Relaxed surfaces of CuGePS (Pca21)

Miller indices refer to the conventional cell with roughly a = 6.5 Å, b = 7.5 Å, c = 6.2 Å. A slab's termination, or an adsorbate's site, needn't be the most stable one. Unless it was free, the lattice is the bulk crystal's, which may come from another functional.

A (010) slab with H added as an adsorbate (8 Cu, 8 Ge, 1 H, 8 P and 8 S atoms), relaxed in r2SCAN with the first 16 atoms held:
33
Lattice="6.1815 0 0 0 6.4754 0 0 0 27.2997" pbc="T T F"
S 2.394 0.451 5.747
S 5.484 2.787 5.747
Cu 0.259 0.814 6.265
Cu 3.35 2.424 6.265
P 2.262 3.758 7.625
P 5.352 5.955 7.625
Ge 6.067 3.718 7.669
Ge 2.976 5.995 7.669
Ge 6.078 0.493 9.619
Ge 2.987 2.745 9.619
P 2.267 0.511 9.685
P 5.358 2.727 9.685
Cu 0.062 3.803 11.407
Cu 3.153 5.91 11.407
S 2.353 3.743 11.5
S 5.444 5.971 11.5
S 2.363 0.503 13.302
S 5.463 2.743 13.309
Cu 0.087 0.59 13.355
Cu 3.187 2.648 13.375
P 2.327 3.713 15.13
P 5.369 5.963 15.067
Ge 6.152 3.744 15.199
Ge 2.993 5.956 15.201
Ge 6.086 0.498 17.059
P 2.266 0.56 17.157
P 5.38 2.733 17.171
Ge 2.867 2.953 17.375
Cu 0.381 3.967 18.627
Cu 3.076 5.613 18.687
S 5.281 5.894 18.826
S 1.891 4.463 20.193
H 1.213 5.461 20.795

A (010) slab with H added as an adsorbate (8 Cu, 8 Ge, 1 H, 8 P and 8 S atoms, net moment 0.4 μB), relaxed in r2SCAN with the first 16 atoms held:
33
Lattice="6.1815 0 0 0 6.4754 0 0 0 27.2997" pbc="T T F"
S 2.394 0.451 5.747
S 5.484 2.787 5.747
Cu 0.259 0.814 6.265
Cu 3.35 2.424 6.265
P 2.262 3.758 7.625
P 5.352 5.955 7.625
Ge 6.067 3.718 7.669
Ge 2.976 5.995 7.669
Ge 6.078 0.493 9.619
Ge 2.987 2.745 9.619
P 2.267 0.511 9.685
P 5.358 2.727 9.685
Cu 0.062 3.803 11.407
Cu 3.153 5.91 11.407
S 2.353 3.743 11.5
S 5.444 5.971 11.5
S 2.367 0.482 13.264
S 5.445 2.742 13.305
Cu 0.097 0.581 13.381
Cu 3.156 2.622 13.38
P 2.288 3.751 15.109
P 5.368 5.971 15.11
Ge 6.106 3.754 15.192
Ge 2.95 6.074 15.288
Ge 5.979 0.522 17.144
P 5.276 2.767 17.167
Ge 2.902 2.866 17.185
P 2.051 0.771 17.729
Cu 0.138 4.135 18.539
Cu 3.33 5.702 18.597
H 1.557 1.322 18.964
S 2.283 3.856 19.087
S 5.404 6.108 19.104

A (010) slab with H added as an adsorbate (8 Cu, 8 Ge, 1 H, 8 P and 8 S atoms, net moment 1 μB), relaxed in r2SCAN with the first 16 atoms held:
33
Lattice="6.1815 0 0 0 6.4754 0 0 0 27.2997" pbc="T T F"
S 2.394 0.451 5.747
S 5.484 2.787 5.747
Cu 0.259 0.814 6.265
Cu 3.35 2.424 6.265
P 2.262 3.758 7.625
P 5.352 5.955 7.625
Ge 6.067 3.718 7.669
Ge 2.976 5.995 7.669
Ge 6.078 0.493 9.619
Ge 2.987 2.745 9.619
P 2.267 0.511 9.685
P 5.358 2.727 9.685
Cu 0.062 3.803 11.407
Cu 3.153 5.91 11.407
S 2.353 3.743 11.5
S 5.444 5.971 11.5
S 2.352 0.51 13.287
S 5.445 2.733 13.3
Cu 0.06 0.563 13.392
Cu 3.151 2.677 13.397
P 2.269 3.752 15.126
P 5.358 5.963 15.119
Ge 6.078 3.727 15.183
Ge 2.985 5.991 15.172
Ge 6.058 0.47 17.14
P 2.256 0.53 17.161
P 5.347 2.71 17.173
Ge 2.971 2.772 17.152
Cu 0.254 4.034 18.54
Cu 3.213 5.817 18.794
S 5.462 6 19.037
S 2.385 3.691 19.072
H 2.342 0.058 19.823

A (010) slab with H added as an adsorbate (8 Cu, 8 Ge, 1 H, 8 P and 8 S atoms), relaxed in r2SCAN with the first 16 atoms held:
33
Lattice="6.1815 0 0 0 6.4754 0 0 0 27.2997" pbc="T T F"
S 2.394 0.451 5.747
S 5.484 2.787 5.747
Cu 0.259 0.814 6.265
Cu 3.35 2.424 6.265
P 2.262 3.758 7.625
P 5.352 5.955 7.625
Ge 6.067 3.718 7.669
Ge 2.976 5.995 7.669
Ge 6.078 0.493 9.619
Ge 2.987 2.745 9.619
P 2.267 0.511 9.685
P 5.358 2.727 9.685
Cu 0.062 3.803 11.407
Cu 3.153 5.91 11.407
S 2.353 3.743 11.5
S 5.444 5.971 11.5
S 2.352 0.505 13.283
S 5.445 2.743 13.297
Cu 0.068 0.58 13.373
Cu 3.165 2.652 13.379
P 2.273 3.741 15.101
P 5.395 5.993 15.128
Ge 6.108 3.769 15.178
Ge 3.02 5.965 15.163
Ge 3.014 2.803 17.132
P 2.63 0.488 17.249
H 4.142 0.546 17.152
Ge 6.148 0.546 17.153
P 5.403 2.806 17.175
Cu 0.225 4.183 18.556
Cu 3.598 5.435 18.831
S 2.344 3.67 19.062
S 5.655 6.188 19.187

A (010) slab (8 Cu, 8 Ge, 8 P and 8 S atoms), relaxed in r2SCAN with the first 16 atoms held:
32
Lattice="6.1815 0 0 0 6.4754 0 0 0 27.2997" pbc="T T F"
S 2.394 0.451 5.747
S 5.484 2.787 5.747
Cu 0.259 0.814 6.265
Cu 3.35 2.424 6.265
P 2.262 3.758 7.625
P 5.352 5.955 7.625
Ge 6.067 3.718 7.669
Ge 2.976 5.995 7.669
Ge 6.078 0.493 9.619
Ge 2.987 2.745 9.619
P 2.267 0.511 9.685
P 5.358 2.727 9.685
Cu 0.062 3.803 11.407
Cu 3.153 5.91 11.407
S 2.353 3.743 11.5
S 5.444 5.971 11.5
S 2.353 0.508 13.297
S 5.444 2.733 13.298
Cu 0.061 0.564 13.393
Cu 3.152 2.677 13.394
P 2.265 3.752 15.117
P 5.356 5.965 15.117
Ge 6.076 3.731 15.178
Ge 2.985 5.987 15.178
Ge 6.062 0.482 17.133
Ge 2.971 2.761 17.133
P 2.258 0.524 17.171
P 5.348 2.719 17.171
Cu 0.251 4.058 18.533
Cu 3.343 5.661 18.534
S 2.388 3.689 19.055
S 5.479 6.03 19.055

A (010) slab (8 Cu, 8 Ge, 8 P and 8 S atoms), relaxed in HSE06+D4 with the first 16 atoms held:
32
Lattice="6.1815 0 0 0 6.4754 0 0 0 27.2997" pbc="T T F"
S 2.394 0.451 5.747
S 5.484 2.787 5.747
Cu 0.259 0.814 6.265
Cu 3.35 2.424 6.265
P 2.262 3.758 7.625
P 5.352 5.955 7.625
Ge 6.067 3.718 7.669
Ge 2.976 5.995 7.669
Ge 6.078 0.493 9.619
Ge 2.987 2.745 9.619
P 2.267 0.511 9.685
P 5.358 2.727 9.685
Cu 0.062 3.803 11.407
Cu 3.153 5.91 11.407
S 2.353 3.743 11.5
S 5.444 5.971 11.5
S 2.348 0.499 13.296
S 5.438 2.738 13.296
Cu 0.06 0.574 13.381
Cu 3.151 2.663 13.381
P 2.234 3.767 15.096
P 5.325 5.946 15.096
Ge 6.056 3.731 15.15
Ge 2.966 5.982 15.15
P 2.228 0.536 17.103
Ge 6.043 0.481 17.072
P 5.319 2.701 17.103
Ge 2.952 2.756 17.072
Cu 0.245 4.051 18.485
Cu 3.336 5.662 18.485
S 2.398 3.656 18.989
S 5.489 6.057 18.989

A (010) slab with H added as an adsorbate (8 Cu, 8 Ge, 1 H, 8 P and 8 S atoms, net moment 1 μB), relaxed in HSE06+D4 with the first 16 atoms held:
33
Lattice="6.1815 0 0 0 6.4754 0 0 0 27.2997" pbc="T T F"
S 2.394 0.451 5.747
S 5.484 2.787 5.747
Cu 0.259 0.814 6.265
Cu 3.35 2.424 6.265
P 2.262 3.758 7.625
P 5.352 5.955 7.625
Ge 6.067 3.718 7.669
Ge 2.976 5.995 7.669
Ge 6.078 0.493 9.619
Ge 2.987 2.745 9.619
P 2.267 0.511 9.685
P 5.358 2.727 9.685
Cu 0.062 3.803 11.407
Cu 3.153 5.91 11.407
S 2.353 3.743 11.5
S 5.444 5.971 11.5
S 2.357 0.49 13.304
S 5.456 2.753 13.324
Cu 0.074 0.591 13.354
Cu 3.174 2.641 13.361
P 2.276 3.73 15.091
P 5.34 5.957 15.061
Ge 6.102 3.751 15.173
Ge 2.98 5.954 15.151
Ge 6.068 0.492 17.02
P 2.244 0.544 17.089
P 5.352 2.725 17.149
Ge 2.843 2.864 17.227
Cu 0.482 3.941 18.589
Cu 3.165 5.694 18.652
S 5.392 5.904 18.823
S 2.04 4.388 20.121
H 1.34 5.359 20.74

A (010) slab with H added as an adsorbate (8 Cu, 8 Ge, 1 H, 8 P and 8 S atoms), relaxed in HSE06+D4 with the first 16 atoms held:
33
Lattice="6.1815 0 0 0 6.4754 0 0 0 27.2997" pbc="T T F"
S 2.394 0.451 5.747
S 5.484 2.787 5.747
Cu 0.259 0.814 6.265
Cu 3.35 2.424 6.265
P 2.262 3.758 7.625
P 5.352 5.955 7.625
Ge 6.067 3.718 7.669
Ge 2.976 5.995 7.669
Ge 6.078 0.493 9.619
Ge 2.987 2.745 9.619
P 2.267 0.511 9.685
P 5.358 2.727 9.685
Cu 0.062 3.803 11.407
Cu 3.153 5.91 11.407
S 2.353 3.743 11.5
S 5.444 5.971 11.5
S 2.357 0.491 13.301
Cu 0.081 0.589 13.348
S 5.462 2.743 13.309
Cu 3.188 2.629 13.358
P 2.287 3.718 15.097
Ge 2.984 5.946 15.148
P 5.344 5.94 15.05
Ge 6.121 3.738 15.162
Ge 6.073 0.469 17.016
P 2.247 0.536 17.086
P 5.35 2.697 17.104
Ge 2.88 2.85 17.238
Cu 0.359 3.923 18.571
Cu 3.124 5.663 18.665
S 5.348 5.912 18.811
S 1.988 4.305 20.05
H 1.326 5.268 20.722
